Relaxed structures: P63/mmc Ta2AlC(0001) on P63/mmc Cd(0001)

1 cell of Ta2AlC(0001) on 1 of Cd(0001), with [2-1-10] along [11-20]; the film is strained by −2.8% and −2.8% in the plane and +2.3% along its normal. The learned potential PET-MAD placed the film on the substrate, for up to three pairs of terminations. DFT then relaxed up to 6 Å on each side of the interface, with the rest of the substrate held and the rest of the film rigid, and the same atoms of each slab alone.

The interface (2 Al, 2 C, 5 Cd and 4 Ta atoms), relaxed in r2SCAN+rVV10:
13
Lattice="2.9809 0 0 -1.4905 2.5815 0 0 0 38.4" pbc="T T F"
Cd 1.486 0.86 6.637
Cd -0.003 1.722 9.45
Cd 1.49 0.861 12.172
Cd 0.006 1.718 14.796
Cd 1.503 0.853 17.344
Ta 0.01 1.715 19.824
C 1.488 0.862 21.093
Ta 2.966 0.009 22.392
Al -0.004 1.723 24.661
Ta 2.977 0.003 26.921
C 1.488 0.863 28.221
Ta -0.004 1.723 29.507
Al 1.486 2.578 31.754

The strained slab of P63/mmc Ta2AlC(0001) alone (2 Al, 2 C and 4 Ta atoms), relaxed in r2SCAN+rVV10:
8
Lattice="2.9809 0 0 -1.4905 2.5815 0 0 0 25.6" pbc="T T F"
Ta 0.006 1.715 6.879
C 1.481 0.864 8.132
Ta 2.959 0.01 9.423
Al -0.011 1.724 11.689
Ta 2.97 0.004 13.95
C 1.482 0.864 15.249
Ta -0.011 1.724 16.536
Al 1.479 2.58 18.782
